Relaxed structures: Pm-3m YZn(110) on C2/c Bi2Se3O10(110)

7 cells of YZn(110) on 2 of Bi2Se3O10(110), with [1-1-2] along [1-10]; the film is strained by +4.9% and −0.1% in the plane and −1.7% along its normal. The learned potential PET-MAD placed the film on the substrate, for up to three pairs of terminations. DFT then relaxed up to 6 Å on each side of the interface, with the rest of the substrate held and the rest of the film rigid, and the same atoms of each slab alone.

The interface (24 Bi, 120 O, 36 Se, 35 Y and 35 Zn atoms), relaxed in r2SCAN+rVV10:
250
Lattice="-3.0391 8.1587 0 -13.0181 -8.1587 0 0 0 44.8" pbc="T T F"
O -6.872 -4.189 6.533
O -1.882 3.969 6.533
Se -13.963 -2.821 6.956
Se -5.934 -2.821 6.956
O -12.4 -3.33 7.152
O -7.41 4.829 7.152
O -9.741 -3.437 7.812
O -4.752 4.721 7.812
Se -10.064 -1.758 7.966
Se -5.075 6.401 7.966
O -14.143 -0.119 8.306
O -6.114 -0.119 8.306
O -11.517 0.771 8.305
O -3.488 0.771 8.305
Bi -8.004 -4.725 8.41
O -8.553 -1.164 8.398
Bi -3.015 3.434 8.41
O -3.563 6.995 8.398
O -14.424 -2.965 8.693
O -6.395 -2.965 8.693
O -10.35 -5.757 9.038
Se -12.982 0.798 9.031
Se -4.953 0.798 9.031
O -5.36 2.402 9.038
O -8.94 2.332 9.09
O -0.912 2.332 9.09
O -10.957 -1.88 9.452
O -5.968 6.279 9.452
Bi -11.898 -3.909 9.607
Bi -6.909 4.25 9.607
Bi -15.187 -1.369 10.123
Bi -7.158 -1.369 10.123
O -8.279 -3.397 10.411
O -3.29 4.762 10.411
O -13.032 0.241 10.592
O -5.004 0.241 10.592
Se -9.056 1.764 10.645
Se -1.027 1.764 10.645
O -8.899 0.129 10.771
O -0.87 0.129 10.771
O -13.074 -2.701 11.194
O -5.045 -2.701 11.194
O -10.578 2.006 11.228
O -2.549 2.007 11.228
O -12.856 -5.631 11.468
O -10.607 -3.99 11.515
O -7.866 2.527 11.468
O -5.617 4.169 11.515
Se -9.011 -3.726 11.954
Bi -11.219 -0.469 12.033
Bi -3.19 -0.469 12.033
Se -4.022 4.433 11.954
O -9.111 -2.052 12.472
O -4.122 6.107 12.472
Se -13.051 -3.212 12.87
O -14.834 -0.143 12.879
O -6.806 -0.143 12.879
Se -8.062 4.947 12.87
O -14.71 -2.988 13.186
O -6.681 -2.988 13.186
O -12.415 1.033 13.195
O -4.387 1.033 13.195
Se -11.035 -6.902 13.51
O -12.29 -1.812 13.501
O -4.262 -1.812 13.501
Se -6.045 1.257 13.51
O -9.985 0.097 13.909
O -1.956 0.097 13.909
Bi -7.921 -1.498 14.326
Bi -2.931 6.66 14.326
Se -10.06 1.76 14.497
Se -2.031 1.76 14.497
O -8.666 -3.925 14.838
O -3.677 4.234 14.838
O -13.39 -6.274 14.863
O -8.401 1.884 14.863
O -11.405 -4.386 15.074
O -6.415 3.772 15.074
O -13.999 0.757 15.202
O -5.971 0.757 15.202
Se -10.036 -3.751 15.749
Se -5.046 4.408 15.749
O -14.136 -2.189 15.792
O -6.107 -2.188 15.792
O -10.121 -2.109 15.948
O -5.132 6.05 15.948
O -10.82 1.45 16.001
O -2.792 1.45 16.001
Bi -11.935 -0.517 16.249
Bi -3.906 -0.517 16.249
Bi -12.151 -6.226 16.738
Bi -7.161 1.933 16.738
O -13.964 -4.634 17.039
O -8.276 -0.033 16.986
O -0.247 -0.033 16.986
O -8.975 3.525 17.039
O -9.95 -4.554 17.195
Se -14.05 -2.991 17.238
Se -6.021 -2.991 17.238
O -4.961 3.605 17.195
O -13.126 0.659 17.785
O -5.097 0.659 17.785
O -12.681 -2.356 17.913
O -4.652 -2.356 17.913
O -7.391 -2.817 18.148
O -10.695 -0.468 18.124
O -2.667 -0.468 18.124
O -2.401 5.341 18.148
Se -9.037 -0.344 18.49
Se -1.008 -0.344 18.49
Bi -11.175 2.915 18.661
Bi -3.147 2.915 18.661
O -9.111 1.319 19.079
O -1.083 1.319 19.079
O -11.795 -4.931 19.485
Se -13.051 0.159 19.477
Se -5.022 0.159 19.477
O -6.806 3.228 19.485
O -9.376 -3.755 19.801
O -14.71 0.384 19.793
O -6.681 0.384 19.793
O -4.387 4.404 19.801
Se -11.035 -3.531 20.116
O -12.29 1.56 20.108
O -4.262 1.56 20.108
Se -6.045 4.628 20.116
O -9.985 3.468 20.515
O -1.956 3.468 20.515
Bi -13.004 -6.269 20.903
Bi -7.968 1.875 20.901
Se -7.032 -2.996 21.066
Se -2.065 5.17 21.102
O -5.385 -2.889 21.49
O -13.472 -2.739 21.493
O -0.732 -0.457 21.459
O -10.976 -1.129 21.559
O -8.369 -0.404 21.676
O -11.063 -4.096 21.755
O -3.396 -0.956 21.784
O -6.01 4.16 21.814
O -10.083 1.347 22.305
Se -9.845 -0.306 22.439
O -7.796 -3.244 22.537
Se -2.031 -0.269 22.473
O -2.168 1.395 22.463
O -2.837 4.871 22.587
Bi -8.908 -5.157 22.838
Bi -3.902 3.007 23.034
Bi -11.948 -2.7 23.319
Bi -7.184 5.485 23.292
O -12.689 0.818 23.675
O -5.618 1.339 23.818
O -12.328 -7.233 23.943
O -13.477 -4.347 23.928
O -6.061 -1.311 23.892
O -1.944 -0.954 23.941
O -9.927 -0.86 23.965
O -10.221 -3.954 24.096
O -8.211 3.525 24.191
O -13.94 -1.39 24.489
Se -13.996 0.289 24.516
O -5.235 4.242 24.583
O -10.759 2.947 24.731
Se -5.882 0.042 24.796
Se -9.191 2.29 24.813
O -2.74 2.752 24.852
Se -14.106 -5.192 25.24
O -7.224 0.357 25.69
Se -10.786 -4.563 25.77
O -4.556 -0.159 25.785
Se -6.005 3.485 25.912
O -11.638 -2.942 25.991
O -13.652 0.469 26.191
O -14.43 -3.926 26.454
O -8.891 2.354 26.571
Y -13.467 -1.907 26.7
O -6.802 4.865 26.684
Bi -7.632 -2.781 26.92
O -4.745 3.211 27.011
Bi -3.707 7.16 27.172
Y -3.717 -1.135 27.568
Y -8.489 0.327 27.632
O -11.588 -4.9 27.678
Y -10.427 -3.089 28.124
Y -3.013 3.92 28.091
Y -8.332 3.911 28.178
Y -11.341 -6.918 28.276
Zn -11.506 -0.173 28.611
Zn -11.231 2.759 28.597
Zn -1.466 1.196 28.717
Zn -5.72 1.531 28.679
Zn -13.082 -4.355 28.845
Zn -6.364 -1.375 28.838
Zn -15.168 -1.589 29.387
Zn -3.674 1.427 30.296
Zn -4.676 -2.156 30.524
Zn -9.728 -0.732 30.646
Y -12.684 -2.021 30.716
Zn -10.869 -4.5 30.847
Y -7.808 -3.171 30.759
Y -1.743 -1.002 30.772
Zn -8.974 2.49 30.78
Y -5.766 3.706 30.926
Zn -14.834 0.323 31.044
Y -6.735 0.384 30.975
Y -11.802 1.474 30.995
Zn -2.899 4.77 30.995
Y -13.831 -5.637 31.136
Y -11.25 -6.194 33.365
Zn -8.243 -5.028 33.365
Zn -13.265 -3.863 33.365
Y -10.258 -2.697 33.365
Y -15.28 -1.532 33.365
Zn -7.252 -1.532 33.365
Zn -12.274 -0.366 33.365
Y -4.245 -0.366 33.365
Y -9.267 0.8 33.365
Zn -1.238 0.8 33.365
Zn -6.26 1.965 33.365
Y -3.254 3.131 33.365
Y -8.276 4.296 33.365
Zn -5.269 5.462 33.365
Y -13.758 -5.606 35.815
Y -7.745 -3.275 35.815
Y -12.767 -2.11 35.815
Y -1.732 -0.944 35.815
Y -6.754 0.221 35.815
Y -11.775 1.387 35.815
Y -5.762 3.718 35.815
Zn -10.754 -4.446 35.851
Zn -4.741 -2.115 35.851
Zn -9.762 -0.95 35.851
Zn -14.784 0.216 35.851
Zn -3.749 1.381 35.851
Zn -8.771 2.547 35.851
Zn -2.758 4.878 35.851
Y -11.249 -6.2 38.239
Zn -8.242 -5.031 38.224
Zn -13.264 -3.866 38.224
Y -10.258 -2.703 38.239
Y -15.28 -1.538 38.239
Zn -7.25 -1.534 38.224
Zn -12.272 -0.369 38.224
Y -4.244 -0.372 38.239
Y -9.266 0.793 38.239
Zn -1.237 0.797 38.224
Zn -6.259 1.962 38.224
Y -3.253 3.124 38.239
Y -8.275 4.29 38.239
Zn -5.268 5.459 38.224

The strained slab of Pm-3m YZn(110) alone (35 Y and 35 Zn atoms), relaxed in r2SCAN+rVV10:
70
Lattice="-3.0391 8.1587 0 -13.0181 -8.1587 0 0 0 23.04" pbc="T T F"
Y -11.289 -6.157 6.646
Y -10.297 -2.66 6.646
Y -15.319 -1.494 6.646
Y -4.284 -0.329 6.646
Y -9.306 0.837 6.646
Y -3.292 3.168 6.646
Y -8.314 4.333 6.646
Zn -8.281 -4.99 6.662
Zn -13.303 -3.825 6.662
Zn -7.29 -1.494 6.662
Zn -12.312 -0.328 6.662
Zn -1.276 0.837 6.662
Zn -6.298 2.003 6.662
Zn -5.307 5.499 6.662
Zn -10.79 -4.406 9.033
Zn -4.777 -2.075 9.033
Zn -9.799 -0.909 9.033
Zn -14.821 0.256 9.033
Zn -3.785 1.422 9.033
Zn -8.807 2.587 9.033
Zn -2.794 4.918 9.033
Y -13.8 -5.572 9.072
Y -7.786 -3.241 9.072
Y -12.808 -2.076 9.072
Y -1.773 -0.91 9.072
Y -6.795 0.255 9.072
Y -11.817 1.421 9.072
Y -5.803 3.752 9.072
Y -11.291 -6.154 11.52
Zn -8.284 -4.988 11.52
Zn -13.306 -3.822 11.52
Y -10.299 -2.657 11.52
Y -15.321 -1.491 11.52
Zn -7.293 -1.491 11.52
Zn -12.314 -0.326 11.52
Y -4.286 -0.326 11.52
Y -9.308 0.84 11.52
Zn -1.279 0.84 11.52
Zn -6.301 2.005 11.52
Y -3.294 3.171 11.52
Y -8.316 4.336 11.52
Zn -5.31 5.502 11.52
Y -13.799 -5.566 13.97
Zn -10.795 -4.406 14.007
Y -7.786 -3.235 13.97
Y -12.808 -2.07 13.97
Zn -4.781 -2.075 14.007
Zn -9.803 -0.91 14.007
Y -1.772 -0.904 13.97
Zn -14.825 0.256 14.007
Y -6.794 0.261 13.97
Y -11.816 1.427 13.97
Zn -3.79 1.421 14.007
Zn -8.812 2.587 14.007
Y -5.803 3.758 13.97
Zn -2.799 4.918 14.007
Y -11.29 -6.16 16.394
Zn -8.283 -4.991 16.38
Zn -13.305 -3.826 16.38
Y -10.298 -2.663 16.394
Y -15.32 -1.498 16.394
Zn -7.291 -1.494 16.38
Zn -12.313 -0.329 16.38
Y -4.285 -0.332 16.394
Y -9.307 0.833 16.394
Zn -1.278 0.837 16.38
Zn -6.3 2.002 16.38
Y -3.294 3.165 16.394
Y -8.316 4.33 16.394
Zn -5.308 5.499 16.38
